Relaxed structures from a DFT study of these cases:
- In in place of one Si atom in the top plane of the Ru/Si-terminated CsCl-type RuSi(110) surface
- In in place of one Si atom 2.1 Å below the Ru/Si-terminated CsCl-type RuSi(110) surface
- In in place of one Si atom 4.2 Å below the Ru/Si-terminated CsCl-type RuSi(110) surface

They can include metastable forms, forms that only their symmetry keeps from distorting, and reference structures, such as a clean host or a free molecule. Many lattices were held, and may come from another functional. Learned potentials proposed many of the starting structures, and made any amorphous part.

A slab (1 In, 36 Ru and 35 Si atoms), relaxed in rev-vdW-DF2 with the first 24 atoms held:
72
Lattice="8.7915 0 0 -2.9305 8.2887 0 0 0 23.9" pbc="T T F"
Ru 4.396 0 5.5
Si 1.954 0.691 5.5
Ru -0.488 1.381 5.5
Si 5.861 2.072 5.5
Ru 3.419 2.763 5.5
Si 0.977 3.454 5.5
Ru -1.465 4.144 5.5
Si 4.884 4.835 5.5
Ru 2.442 5.526 5.5
Si 0 6.216 5.5
Ru -2.442 6.907 5.5
Si 3.907 7.598 5.5
Si 0 0 7.572
Ru 6.349 0.691 7.572
Si 3.907 1.381 7.572
Ru 1.465 2.072 7.572
Si -0.977 2.763 7.572
Ru 5.373 3.454 7.572
Si 2.93 4.144 7.572
Ru 0.488 4.835 7.572
Si -1.954 5.526 7.572
Ru 4.396 6.216 7.572
Si 1.954 6.907 7.572
Ru -0.489 7.598 7.572
Ru 4.396 0 9.621
Si 1.954 0.691 9.648
Ru -0.48 1.384 9.624
Si 5.865 2.072 9.649
Ru 3.418 2.762 9.622
Si 0.976 3.451 9.65
Ru -1.465 4.145 9.618
Si 4.885 4.838 9.65
Ru 2.443 5.527 9.622
Si -0.004 6.217 9.649
Ru 6.341 6.906 9.625
Si 3.907 7.598 9.648
Si 0 0 11.725
Ru 6.357 0.69 11.679
Si 3.908 1.382 11.723
Ru 1.476 2.071 11.7
Si -0.972 2.75 11.739
Ru 5.376 3.457 11.677
Si 2.931 4.144 11.718
Ru 0.485 4.831 11.677
Si -1.958 5.537 11.739
Ru 4.385 6.217 11.7
Si 1.953 6.905 11.723
Ru -0.497 7.599 11.68
Ru -0.494 1.399 13.715
Ru 3.446 2.771 13.714
Ru -1.465 4.143 13.709
Ru 2.415 5.514 13.714
Ru 6.356 6.887 13.715
Ru 1.466 8.287 13.684
Si 5.864 2.071 13.829
Si 0.978 3.456 13.827
Si 4.883 4.831 13.827
Si -0.003 6.215 13.829
Si 1.933 0.678 13.884
Si 3.928 7.608 13.884
Ru 6.257 0.687 15.777
Ru 1.542 2.133 15.771
Ru 5.419 3.474 15.765
Ru 0.442 4.813 15.765
Ru 4.32 6.154 15.772
Ru -0.395 7.599 15.776
Si 3.925 1.417 15.913
Si 7.825 2.71 15.904
Si 2.931 4.143 15.946
Si -1.963 5.577 15.904
Si 1.937 6.869 15.913
In -2.93 8.288 16.686

A slab (1 In, 36 Ru and 35 Si atoms), relaxed in rev-vdW-DF2 with the first 24 atoms held:
72
Lattice="8.7915 0 0 -2.9305 8.2887 0 0 0 23.9" pbc="T T F"
Ru 4.396 0 5.5
Si 1.954 0.691 5.5
Ru -0.488 1.381 5.5
Si 5.861 2.072 5.5
Ru 3.419 2.763 5.5
Si 0.977 3.454 5.5
Ru -1.465 4.144 5.5
Si 4.884 4.835 5.5
Ru 2.442 5.526 5.5
Si 0 6.216 5.5
Ru -2.442 6.907 5.5
Si 3.907 7.598 5.5
Si 0 0 7.572
Ru 6.349 0.691 7.572
Si 3.907 1.381 7.572
Ru 1.465 2.072 7.572
Si -0.977 2.763 7.572
Ru 5.373 3.454 7.572
Si 2.93 4.144 7.572
Ru 0.488 4.835 7.572
Si -1.954 5.526 7.572
Ru 4.396 6.216 7.572
Si 1.954 6.907 7.572
Ru -0.489 7.598 7.572
Ru 4.394 0 9.616
Si 1.954 0.691 9.648
Ru -0.487 1.382 9.617
Ru 3.427 2.766 9.627
Si 0.974 3.462 9.645
Ru -1.465 4.145 9.623
Ru 2.442 5.526 9.623
Si 0.003 6.208 9.645
Ru 6.341 6.905 9.627
Si 5.861 2.069 9.651
Si 4.884 4.835 9.653
Si 3.907 7.601 9.651
Ru 6.349 0.691 11.666
Si 3.919 1.383 11.744
Ru 1.452 2.113 11.651
Si 7.807 2.77 11.737
Ru 5.385 3.458 11.693
Si 2.929 4.156 11.738
Ru 0.488 4.835 11.701
Si 6.84 5.513 11.738
Ru 4.383 6.213 11.693
Si 1.961 6.899 11.737
Ru -0.475 7.556 11.65
Si 5.849 8.286 11.744
In 1.954 0.69 13.849
Ru 8.197 1.401 13.757
Ru 3.48 2.841 13.755
Ru -1.451 4.15 13.757
Ru 2.427 5.518 13.757
Ru 6.288 6.826 13.755
Ru 1.571 8.266 13.757
Si 5.856 2.085 13.887
Si 0.974 3.455 13.899
Si 4.884 4.834 13.873
Si 0.003 6.212 13.899
Si 3.912 7.583 13.888
Ru 6.349 0.69 15.849
Ru 5.384 3.458 15.828
Ru 0.488 4.833 15.826
Ru 4.383 6.21 15.828
Ru 1.442 2.147 15.924
Ru -0.466 7.521 15.924
Si 0.004 0.002 16.009
Si 3.903 1.378 16.009
Si 7.801 2.773 16.011
Si 2.934 4.161 16.005
Si 6.833 5.507 16.005
Si 1.966 6.895 16.01

A slab (1 In, 36 Ru and 35 Si atoms), relaxed in rev-vdW-DF2 with the first 24 atoms held:
72
Lattice="8.7915 0 0 -2.9305 8.2887 0 0 0 23.9" pbc="T T F"
Ru 4.396 0 5.5
Si 1.954 0.691 5.5
Ru -0.488 1.381 5.5
Si 5.861 2.072 5.5
Ru 3.419 2.763 5.5
Si 0.977 3.454 5.5
Ru -1.465 4.144 5.5
Si 4.884 4.835 5.5
Ru 2.442 5.526 5.5
Si 0 6.216 5.5
Ru -2.442 6.907 5.5
Si 3.907 7.598 5.5
Si 0 0 7.572
Ru 6.349 0.691 7.572
Si 3.907 1.381 7.572
Ru 1.465 2.072 7.572
Si -0.977 2.763 7.572
Ru 5.373 3.454 7.572
Si 2.93 4.144 7.572
Ru 0.488 4.835 7.572
Si -1.954 5.526 7.572
Ru 4.396 6.216 7.572
Si 1.954 6.907 7.572
Ru -0.489 7.598 7.572
Ru 4.396 0 9.642
Ru 8.301 1.381 9.627
Ru 3.433 2.718 9.578
Ru -1.465 4.145 9.62
Ru 2.428 5.572 9.578
Ru -2.44 6.908 9.627
Si 1.953 0.682 9.66
Si 5.868 2.067 9.66
Si 0.966 3.451 9.657
Si 4.895 4.838 9.657
Si -0.007 6.221 9.66
Si 3.908 7.607 9.66
Ru 6.349 0.69 11.713
Ru 1.407 1.998 11.734
Ru 5.464 3.432 11.731
Ru 0.397 4.858 11.731
Ru 4.453 6.291 11.733
Ru -0.489 7.6 11.713
Si 0 0 11.761
Si 3.912 1.37 11.765
Si -0.974 2.753 11.765
In 2.93 4.144 11.756
Si -1.957 5.536 11.765
Si 1.949 6.919 11.765
Ru 4.395 0 13.752
Ru 8.279 1.372 13.787
Ru -1.465 4.143 13.804
Ru -2.418 6.915 13.787
Si 1.948 0.682 13.89
Si 5.865 2.071 13.895
Ru 3.437 2.697 13.881
Si 0.968 3.453 13.909
Si 4.893 4.836 13.908
Ru 2.424 5.592 13.881
Si -0.004 6.218 13.895
Si 3.913 7.607 13.89
Ru 6.326 0.682 15.831
Ru 1.425 2.058 15.837
Ru 5.384 3.462 15.849
Ru 0.477 4.828 15.849
Ru 4.435 6.232 15.837
Ru -0.466 7.608 15.831
Si -0.001 0.001 16.003
Si 3.898 1.397 16.004
Si 7.802 2.76 16
Si 2.93 4.145 16.011
Si -1.941 5.531 16
Si 1.962 6.894 16.004
